Relaxed structures: amorphous Fe35Ni31Co23Hf11

A learned potential made each cell by melting and quenching, and DFT then relaxed it at 0 K.

A cell of the glass, with its volume free (Co22Fe34Hf11Ni30), relaxed in r2SCAN:
97
Lattice="10.6229 0 0 0 10.6229 0 0 0 10.6229" pbc="T T T"
Co 9.839 2.214 0.07
Fe 2.951 7.156 0.15
Co 1.346 0.71 0.262
Fe 5.168 8.197 0.428
Co 0.913 3.707 0.563
Hf 8.995 4.661 0.57
Fe 0.059 6.814 0.666
Ni 1.151 8.998 0.894
Fe 9.688 0.108 0.951
Fe 7.605 2.071 1.043
Fe 5.104 5.698 1.148
Co 7.284 6.973 1.14
Co 7.43 9.616 1.211
Fe 5.076 3.027 1.292
Ni 2.809 2.564 1.411
Hf 5.074 0.293 1.512
Ni 2.442 5.23 1.467
Co 9.615 8.47 1.997
Ni 3.304 8.779 2.11
Co 6.957 4.398 2.168
Ni 2.545 0.35 2.294
Fe 0.299 2.148 2.287
Ni 0.217 4.869 2.599
Fe 5.517 8.393 2.77
Ni 0.372 10.348 2.822
Co 8.838 3.061 2.894
Fe 9.011 6.259 2.948
Ni 3.873 6.52 2.869
Co 8.694 0.624 3.006
Hf 1.333 7.367 2.959
Fe 6.407 2.314 3.21
Fe 4.472 4.272 3.27
Fe 7.802 8.537 3.319
Ni 2.108 3.743 3.4
Fe 6.459 6.289 3.395
Fe 3.986 1.858 3.615
Ni 6.528 10.54 3.609
Co 4.184 10.143 4.051
Ni 1.635 1.563 4.233
Fe 10.11 8.769 4.38
Ni 1.888 9.803 4.53
Ni 7.572 4.416 4.598
Co 3.565 7.959 4.569
Co 10.214 0.758 4.86
Ni 10.543 6.295 4.896
Fe 7.981 1.844 4.996
Hf 10.459 3.554 5.036
Co 4.973 5.737 5.017
Ni 8.098 7 5.076
Co 5.939 8.338 5.138
Hf 2.431 5.667 5.339
Fe 2.816 3.194 5.572
Ni 5.635 0.316 5.729
Hf 5.494 2.939 5.703
Hf 8.083 9.854 5.71
Fe 3.157 0.939 5.948
Fe 1.573 8.081 6.052
Fe 3.74 9.395 6.42
Co 6.55 5.413 6.646
Fe 9.048 5.511 6.617
Fe 9.848 7.918 6.667
Co 0.393 10.094 6.677
Fe 7.987 3.35 6.832
Co 4.582 7.227 6.762
Ni 1.095 1.911 6.88
Co 9.323 1.378 7.024
Ni 4.222 4.79 7.186
Ni 0.62 6.154 7.331
Fe 7.548 7.436 7.396
Ni 1.905 4.227 7.547
Fe 6.081 9.237 7.534
Fe 7.061 1.079 7.67
Ni 3.515 2.525 7.792
Fe 4.696 0.577 7.992
Fe 8.91 9.537 8.171
Ni 2.323 0.178 8.317
Fe 5.868 3.489 8.266
Ni 2.841 6.511 8.279
Hf 10.221 3.739 8.376
Fe 7.816 5.138 8.651
Fe 3.953 8.635 8.722
Co 10.521 0.574 8.926
Hf 1.101 8.515 8.887
Fe 9.473 6.765 8.966
Hf 5.501 6.414 9.07
Ni 8.033 2.745 9.236
Co 1.582 2.39 9.307
Ni 1.096 5.57 9.638
Fe 7.369 8.303 9.707
Hf 3.445 4.242 9.828
Ni 5.772 10.094 9.782
Ni 8.051 0.349 9.857
Co 5.893 1.873 9.944
Co 3.658 1.418 10.099
Ni 9.582 8.813 10.298
Ni 6.458 4.271 10.406
Ni 3.185 9.772 10.553

A cell of the glass, with its volume free (Co24Fe36Hf11Ni32), relaxed in r2SCAN:
103
Lattice="10.8211 0 0 0 10.8211 0 0 0 10.8211" pbc="T T T"
Ni 2.819 2.782 0.028
Co 1.232 7.433 0.037
Co 5.01 9.723 0.155
Ni 3.791 5.183 0.34
Ni 8.066 6.226 0.254
Fe 9.794 8.23 0.409
Ni 7.286 8.614 0.387
Ni 0.547 2.946 0.632
Co 2.811 0.469 0.829
Fe 6.915 0.082 0.91
Hf 5.035 7.297 0.971
Hf 10.586 5.586 1.325
Hf 9.081 1.965 1.395
Fe 6.499 2.484 1.513
Fe 1.161 9.368 1.62
Fe 2.12 4.47 1.743
Fe 6.214 4.978 1.793
Fe 4.283 3.282 1.892
Co 2.442 7.138 1.935
Co 3.47 9.256 1.861
Fe 9.408 10 1.95
Ni 8.535 4.362 2.095
Ni 0.5 0.902 2.244
Co 5.978 9.166 2.416
Ni 2.44 2.101 2.56
Hf 8.083 7.295 2.563
Hf 4.896 0.71 2.747
Ni 10.776 7.738 2.767
Ni 3.973 5.53 2.852
Fe 0.349 3.463 3.062
Ni 7.496 0.162 3.181
Fe 2.544 10.639 3.52
Ni 7.387 2.379 3.684
Fe 1.526 5.937 3.741
Co 5.903 6.464 3.782
Fe 4.135 8.022 3.752
Fe 0.396 9.954 3.896
Fe 9.586 1.02 4.003
Fe 5.367 3.634 4.051
Ni 7.573 4.851 4.142
Fe 9.898 5.669 4.126
Fe 8.904 9.356 4.239
Fe 2.754 3.835 4.292
Co 9.37 3.317 4.43
Fe 1.022 1.726 4.615
Co 1.952 8.32 4.553
Ni 6.65 9.203 4.602
Ni 3.56 1.693 4.849
Co 10.325 7.832 5.089
Ni 4.319 9.93 5.239
Co 5.829 1.079 5.304
Ni 3.706 5.927 5.258
Fe 7.962 7.049 5.312
Fe 0.641 4.262 5.478
Ni 8.001 0.385 5.7
Co 5.533 7.574 5.8
Co 7.227 2.986 6.005
Fe 6.233 5.175 6.007
Fe 10.284 10.439 5.993
Ni 1.113 6.517 6.07
Co 4.31 3.732 6.232
Ni 8.827 4.855 6.279
Hf 2.282 0.038 6.412
Ni 2.106 2.687 6.729
Hf 10.139 2.264 6.75
Fe 8.535 8.94 6.797
Hf 3.329 7.936 6.944
Fe 6.223 9.58 6.915
Ni 0.829 8.798 6.965
Co 4.374 1.681 7.205
Fe 9.791 6.939 7.273
Co 2.439 5.087 7.376
Fe 6.619 1.174 7.603
Fe 6.945 7.105 7.554
Co 4.733 5.807 7.659
Ni 10.78 4.813 7.829
Fe 8.8 0.107 8.132
Ni 0.426 0.223 8.109
Co 8.21 3.139 8.143
Ni 4.347 10.25 8.064
Fe 5.951 3.607 8.194
Co 1.247 6.945 8.45
Fe 8.232 5.404 8.642
Fe 3.511 3.561 8.729
Ni 2.571 1.077 8.869
Ni 1.007 2.811 8.942
Ni 10.497 8.919 9.027
Ni 5.219 8.098 9.106
Co 8.244 7.983 9.208
Ni 6.71 10.097 9.241
Co 3.299 6.535 9.368
Co 9.704 1.927 9.495
Co 10.132 6.484 9.627
Fe 5.957 5.812 9.664
Hf 2.709 9.28 9.728
Fe 7.412 1.653 9.906
Fe 1.502 4.958 9.939
Hf 4.804 1.197 10
Co 9.9 4.178 10.039
Ni 8.831 10.391 10.426
Ni 5.327 3.6 10.536
Hf 0.461 0.352 10.593
Fe 7.632 3.946 10.561

A cell of the glass, with its volume free (Co22Fe34Hf11Ni30), relaxed in r2SCAN:
97
Lattice="10.6198 0 0 0 10.6198 0 0 0 10.6198" pbc="T T T"
Ni 8.2 4.11 0.023
Hf 1.968 0.389 0.177
Ni 7.752 9.64 0.238
Fe 8.345 1.478 0.372
Ni 5.455 8.908 0.432
Co 2.986 5.258 0.53
Ni 1.801 2.991 0.725
Ni 6.06 0.793 0.823
Ni 1.101 6.959 0.856
Fe 3.153 8.129 0.885
Fe 6.568 2.974 1.299
Ni 5.059 6.516 1.253
Ni 9.377 5.896 1.361
Co 1.039 9.209 1.694
Fe 9.355 8.391 1.815
Fe 3.659 2.081 1.916
Fe 4.692 4.283 1.941
Fe 7.124 5.246 1.898
Co 9.812 0.137 1.965
Hf 9.956 2.925 2.003
Ni 0.876 4.977 2.049
Fe 4.114 10.411 1.953
Fe 6.971 7.772 2.05
Fe 6.584 9.988 2.653
Fe 7.901 1.405 2.824
Co 4.815 8.292 2.824
Co 1.41 1.01 2.904
Hf 2.928 6.267 3.049
Fe 5.519 1.592 3.192
Ni 0.264 7.065 3.194
Fe 2.03 3.397 3.259
Co 2.663 9.126 3.345
Ni 8.373 6.729 3.466
Fe 6.665 3.752 3.789
Fe 9.72 4.93 3.837
Co 5.615 6.022 3.838
Co 8.552 9.496 3.932
Co 4.142 3.798 4.074
Fe 9.926 0.934 4.219
Fe 0.469 9.453 4.161
Fe 3.252 1.301 4.294
Fe 6.697 8.059 4.484
Co 8.691 3.014 4.571
Ni 1.16 5.262 4.843
Co 0.456 2.868 4.892
Fe 5.213 10.232 4.862
Co 4.108 8.032 4.965
Ni 7.515 0.845 5.119
Co 1.708 7.531 5.223
Ni 5.367 2.188 5.437
Ni 7.648 5.42 5.444
Hf 9.576 7.518 5.525
Ni 3.521 5.82 5.59
Co 2.72 9.776 5.587
Co 1.195 0.905 6.037
Fe 5.49 4.466 5.974
Hf 2.712 3.359 6.219
Co 9.507 10.197 6.168
Ni 7.31 9.298 6.403
Co 9.548 1.859 6.549
Fe 7.364 2.869 6.609
Ni 3.751 1.049 6.699
Hf 9.757 4.65 6.695
Hf 5.687 7.072 6.819
Fe 0.797 9.035 6.834
Ni 6.071 0.696 7.106
Ni 4.649 9.377 7.072
Co 1.744 5.435 7.285
Ni 2.951 7.671 7.285
Ni 8.041 7.022 7.451
Fe 4.928 2.899 7.926
Ni 0.66 2.957 7.861
Fe 4.193 5.259 7.891
Ni 0.145 6.951 7.954
Co 2.465 10.217 7.972
Fe 0.26 0.441 8.236
Fe 6.88 4.75 8.18
Fe 9.259 8.858 8.231
Hf 8.13 0.599 8.456
Ni 8.897 3.153 8.592
Co 6.467 8.944 8.645
Fe 2.55 1.831 8.661
Ni 9.007 5.648 9.009
Fe 2.679 4.111 9.061
Hf 4.88 0.36 9.303
Fe 2.303 6.63 9.345
Co 1.199 8.791 9.384
Ni 3.64 8.844 9.365
Ni 6.652 2.533 9.493
Fe 4.739 6.869 9.546
Hf 0.312 4.665 10.043
Ni 10.486 1.958 10.097
Ni 5.599 4.72 10.231
Hf 7.321 6.996 10.203
Co 9.913 7.622 10.162
Fe 10.005 10.033 10.348
Fe 4.233 2.769 10.39

A cell of the glass, with its volume free (Co24Fe36Hf11Ni32), relaxed in r2SCAN:
103
Lattice="10.8123 0 0 0 10.8123 0 0 0 10.8123" pbc="T T T"
Fe 9.841 1.126 0.067
Fe 8.315 8.074 0.14
Fe 7.525 2.171 0.178
Co 5.763 0.573 0.295
Ni 0.759 2.699 0.255
Fe 10.712 7.396 0.279
Ni 2.632 4.131 0.437
Ni 2.056 6.565 0.644
Fe 6.25 9.107 0.743
Co 8.636 5.681 0.826
Ni 1.579 0.426 0.886
Ni 4.349 5.631 0.894
Ni 4.127 8.037 0.856
Ni 3.421 1.96 1.176
Ni 6.676 4.404 1.176
Co 3.805 10.383 1.185
Fe 0.085 5.035 1.421
Ni 9.722 9.612 1.37
Fe 1.683 8.941 1.703
Fe 8.099 0.41 1.888
Ni 6.057 2.143 2.035
Fe 9.355 7.374 2.33
Ni 10.64 0.861 2.361
Hf 9.13 2.96 2.366
Fe 4.385 3.783 2.38
Fe 1.483 2.736 2.483
Co 2.312 4.924 2.633
Hf 6.146 6.73 2.61
Ni 5.885 10.652 2.581
Co 0.894 6.926 2.718
Co 7.602 9.019 2.7
Fe 3.27 7.006 2.803
Fe 4.069 9.212 3.138
Ni 1.91 10.798 3.302
Fe 8.547 5.362 3.359
Ni 6.562 3.98 3.514
Hf 3.958 1.284 3.628
Fe 0.089 4.599 3.85
Hf 10.416 9.453 3.836
Ni 4.348 5.301 4.13
Ni 9.354 0.996 4.345
Co 8.028 7.473 4.361
Co 2 8.496 4.363
Hf 6.983 1.501 4.454
Co 0.641 1.998 4.607
Co 10.538 6.926 4.614
Fe 2.438 3.684 4.713
Co 5.849 9.759 4.743
Ni 8.147 9.807 4.941
Co 8.683 3.54 5.008
Fe 1.967 6.054 5.009
Ni 4.916 3.146 5.155
Hf 4.307 7.593 5.347
Ni 3.592 10.138 5.394
Hf 6.588 5.313 5.653
Co 9.024 5.721 5.723
Co 1.419 10.512 5.665
Ni 2.948 1.77 5.944
Ni 5.224 0.939 6.229
Fe 0.029 3.909 6.176
Ni 6.804 8.084 6.306
Ni 9.209 8.124 6.318
Fe 0.813 8.19 6.417
Co 10.064 10.419 6.37
Co 4.073 5.066 6.462
Fe 9.263 1.92 6.577
Fe 0.958 1.525 7.094
Fe 6.785 2.726 7.103
Co 2.044 3.982 7.185
Co 10.746 6.122 7.246
Co 5.147 9.561 7.199
Hf 7.523 10.627 7.228
Fe 2.412 6.372 7.417
Fe 4.355 2.806 7.6
Ni 8.779 4.203 7.571
Fe 3.008 8.696 7.704
Fe 3.276 0.296 7.791
Fe 7.832 6.519 7.85
Fe 5.082 7.093 7.83
Ni 1.008 9.919 8.02
Co 5.936 4.771 8.068
Fe 9.86 0.37 8.569
Ni 10.592 2.816 8.617
Fe 9.526 8.569 8.568
Ni 5.789 1 8.742
Ni 8.258 2.045 8.833
Co 6.986 8.602 8.836
Co 3.721 4.953 8.919
Ni 0.987 7.645 8.974
Ni 2.492 2.789 9.172
Ni 9.448 6.129 9.447
Fe 1.273 0.891 9.501
Hf 0.98 4.978 9.484
Fe 4.831 9.366 9.523
Fe 7.576 4.313 9.591
Fe 3.399 7.1 9.644
Ni 3.666 0.776 9.969
Fe 2.389 9.359 10.131
Fe 7.933 10.451 10.084
Hf 6.146 6.519 10.241
Hf 5.028 3.203 10.333
Co 0.032 9.633 10.251
Co 9.464 3.653 10.618
